Relaxed structures: Cmcm LaRh(111) on Fm-3m CaO(100)

3 cells of LaRh(111) on 9 of CaO(100), with [11-2] along [01-3]; the film is strained by +3.4% and −1.4% in the plane and −0.8% along its normal. The learned potential PET-MAD placed the film on the substrate, for up to three pairs of terminations. DFT then relaxed up to 6 Å on each side of the interface, with the rest of the substrate held and the rest of the film rigid, and the same atoms of each slab alone.

The interface (72 Ca, 30 La, 72 O and 30 Rh atoms), relaxed in r2SCAN+rVV10:
204
Lattice="3.3892 6.7783 0 -13.5567 3.3892 0 0 0 44.8" pbc="T T F"
Ca -5.083 1.692 7.064
Ca -1.694 1.692 7.064
O -10.168 3.386 7.095
O -6.779 3.386 7.095
O -3.39 3.386 7.095
O -0.001 3.386 7.095
Ca -11.861 5.081 7.064
Ca -8.472 5.081 7.064
Ca -5.083 5.081 7.064
Ca -1.694 5.081 7.064
Ca 1.696 5.081 7.064
O -10.168 6.775 7.095
O -6.779 6.775 7.095
O -3.39 6.775 7.095
O -0.001 6.775 7.095
O 3.389 6.775 7.095
Ca -8.472 8.47 7.064
Ca -5.083 8.47 7.064
O -5.085 1.694 9.44
O -1.695 1.694 9.44
Ca -10.167 3.388 9.43
Ca -6.778 3.388 9.43
Ca -3.388 3.388 9.43
Ca 0.001 3.388 9.43
O -11.863 5.084 9.44
O -8.474 5.084 9.44
O -5.085 5.084 9.44
O -1.695 5.084 9.44
O 1.694 5.084 9.44
Ca -10.167 6.777 9.43
Ca -6.778 6.777 9.43
Ca -3.388 6.777 9.43
Ca 0.001 6.777 9.43
Ca 3.39 6.777 9.43
O -8.474 8.473 9.44
O -5.085 8.473 9.44
O 0 0 11.822
Ca -5.084 1.695 11.822
Ca -1.695 1.695 11.822
O -10.167 3.389 11.822
O -6.778 3.389 11.822
O -3.389 3.389 11.822
O 0 3.389 11.822
Ca -11.862 5.084 11.822
Ca -8.473 5.084 11.822
Ca -5.084 5.084 11.822
Ca -1.695 5.084 11.822
Ca 1.695 5.084 11.822
O -10.167 6.778 11.822
O -6.778 6.778 11.822
O -3.389 6.778 11.822
O 0 6.778 11.822
Ca -8.473 8.473 11.822
Ca -5.084 8.473 11.822
Ca 0 0 14.218
O -5.084 1.695 14.218
O -1.695 1.695 14.218
Ca -10.167 3.389 14.218
Ca -6.778 3.389 14.218
Ca -3.389 3.389 14.218
Ca 0 3.389 14.218
O -11.862 5.084 14.218
O -8.473 5.084 14.218
O -5.084 5.084 14.218
O -1.695 5.084 14.218
O 1.695 5.084 14.218
Ca -10.167 6.778 14.218
Ca -6.778 6.778 14.218
Ca -3.389 6.778 14.218
Ca 0 6.778 14.218
O -8.473 8.473 14.218
O -5.084 8.473 14.218
O 0 0 16.615
Ca -5.084 1.695 16.615
Ca -1.695 1.695 16.615
O -10.167 3.389 16.615
O -6.778 3.389 16.615
O -3.389 3.389 16.615
O 0 3.389 16.615
Ca -11.862 5.084 16.615
Ca -8.473 5.084 16.615
Ca -5.084 5.084 16.615
Ca -1.695 5.084 16.615
Ca 1.695 5.084 16.615
O -10.167 6.778 16.615
O -6.778 6.778 16.615
O -3.389 6.778 16.615
O 0 6.778 16.615
Ca -8.473 8.473 16.615
Ca -5.084 8.473 16.615
Ca 0 0 19.011
O -5.084 1.695 19.011
O -1.695 1.695 19.011
Ca -10.167 3.389 19.011
Ca -6.778 3.389 19.011
Ca -3.389 3.389 19.011
Ca 0 3.389 19.011
O -11.862 5.084 19.011
O -8.473 5.084 19.011
O -5.084 5.084 19.011
O -1.695 5.084 19.011
O 1.695 5.084 19.011
Ca -10.167 6.778 19.011
Ca -6.778 6.778 19.011
Ca -3.389 6.778 19.011
Ca 0 6.778 19.011
O -8.473 8.473 19.011
O -5.084 8.473 19.011
Ca -8.46 8.45 21.321
Ca -5.074 1.704 21.419
Ca -1.682 1.683 21.431
O -10.157 3.41 21.38
O -6.79 3.389 21.429
O -3.366 3.389 21.44
O -0.039 3.417 21.42
Ca -11.871 5.091 21.37
Ca -8.466 5.058 21.416
Ca -5.106 5.059 21.404
Ca -1.697 5.113 21.425
Ca 1.68 5.086 21.398
O -6.771 6.74 21.393
O -10.165 6.756 21.379
O -3.41 6.79 21.392
O 0.016 6.784 21.433
O 3.376 6.766 21.376
Ca -5.097 8.505 21.394
O -8.455 8.408 23.529
O -11.926 5.121 23.629
O -5.06 1.691 23.731
O -5.098 5.078 23.748
Ca -10.18 6.789 23.714
Ca -6.795 6.802 23.744
Ca -3.482 6.873 23.672
Ca -10.042 10.045 23.692
Ca -10.257 3.365 23.778
Ca -3.389 3.391 23.787
Ca 0.01 3.433 23.792
O 1.73 5.036 23.768
O -1.784 5.168 23.85
O -5.163 8.481 23.752
O -1.581 1.656 23.933
Ca 0.042 6.789 23.913
Ca -6.75 3.327 23.988
O -8.488 5.09 23.982
Rh -4.856 5.091 26.006
La -0.714 1.283 26.409
La -2.389 5.784 26.36
La -8.649 5.231 26.462
Rh -11.122 3.946 26.551
La 1.955 4.244 26.927
Rh 0.279 6.705 27.022
Rh -9.154 8.254 27.004
La -5.975 8.376 27
La -4.232 2.584 27.183
Rh -6.983 2.958 27.279
Rh -0.837 3.648 27.427
Rh -3.187 4.891 29.048
Rh 2.532 6.274 29.018
La -11.655 3.896 29.195
Rh -8.789 3.984 29.179
La -6.006 5.04 29.28
La -0.413 6.008 29.478
La -9.308 6.999 29.819
La -3.649 8.046 29.793
La -1.431 2.308 29.89
Rh 1.322 3.502 29.854
Rh -6.48 8.017 29.893
Rh -4.38 2.334 30.075
Rh -5.94 3.707 31.887
Rh -0.291 4.837 31.887
Rh -8.199 9.356 31.887
La -8.834 3.7 32.015
La -3.185 4.83 32.015
La 2.463 5.959 32.015
La -4.148 1.118 32.625
La -12.056 5.637 32.625
La -6.407 6.767 32.625
Rh -1.394 2.238 32.752
Rh -9.302 6.757 32.752
Rh -3.653 7.887 32.752
Rh -8.893 2.436 34.567
Rh -3.245 3.566 34.567
Rh -11.153 8.085 34.567
La -6.131 3.522 34.722
La -0.482 4.652 34.722
La -8.39 9.171 34.722
La -1.491 0.999 35.178
La -9.399 5.518 35.178
La -3.75 6.648 35.178
Rh -12.329 5.416 35.501
Rh -6.68 6.546 35.501
Rh -1.032 7.675 35.501
Rh -6.488 2.274 37.16
Rh -0.839 3.404 37.16
Rh -8.748 7.923 37.16
La -3.58 3.28 37.417
La 2.068 4.41 37.417
La -5.84 8.929 37.417
Rh -2.284 0.571 37.707
Rh -10.192 5.09 37.707
Rh -4.544 6.22 37.707
La -12.668 4.195 37.982
La -7.02 5.325 37.982
La -1.371 6.455 37.982

The strained slab of Cmcm LaRh(111) alone (30 La and 30 Rh atoms), relaxed in r2SCAN+rVV10:
60
Lattice="3.3892 6.7783 0 -13.5567 3.3892 0 0 0 25.6" pbc="T T F"
La -0.952 0.571 6.981
La -8.862 5.094 6.984
La -3.212 6.222 6.981
Rh -11.46 4.029 7.266
Rh -5.798 5.163 7.266
Rh -0.153 6.292 7.268
La -4.341 2.512 7.646
La 1.305 3.64 7.646
La -6.599 8.161 7.646
Rh -7.136 2.438 7.823
Rh -1.488 3.568 7.824
Rh -9.397 8.081 7.823
Rh -9.085 3.862 9.439
Rh -3.439 4.991 9.439
Rh 2.209 6.119 9.439
La -11.96 3.807 9.832
La -6.311 4.937 9.834
La -0.663 6.066 9.835
La -1.637 2.374 10.288
La -9.545 6.894 10.288
La -3.896 8.023 10.287
Rh -4.535 2.373 10.523
Rh 1.113 3.502 10.523
Rh -6.794 8.022 10.522
Rh -6.205 3.668 12.384
Rh -0.556 4.797 12.384
Rh -8.464 9.316 12.384
La -9.099 3.66 12.513
La -3.45 4.79 12.513
La 2.199 5.92 12.513
La -12.321 5.597 13.122
La -6.672 6.727 13.122
La -1.024 7.857 13.122
Rh -1.659 2.199 13.249
Rh -9.567 6.717 13.249
Rh -3.918 7.847 13.249
Rh -9.158 2.397 15.065
Rh -3.51 3.526 15.065
Rh 2.139 4.656 15.065
La -6.396 3.483 15.219
La -0.747 4.612 15.219
La -8.655 9.131 15.219
La -1.756 0.96 15.675
La -9.664 5.479 15.675
La -4.015 6.608 15.675
Rh 0.963 1.987 15.998
Rh -6.945 6.506 15.998
Rh -1.297 7.636 15.998
Rh -6.753 2.235 17.658
Rh -1.104 3.364 17.658
Rh -9.012 7.883 17.658
La -3.845 3.24 17.914
La 1.803 4.37 17.914
La -6.105 8.889 17.914
Rh -10.457 5.05 18.204
Rh -4.809 6.18 18.204
Rh 0.84 7.31 18.204
La -12.933 4.156 18.479
La -7.284 5.285 18.479
La -1.636 6.415 18.479
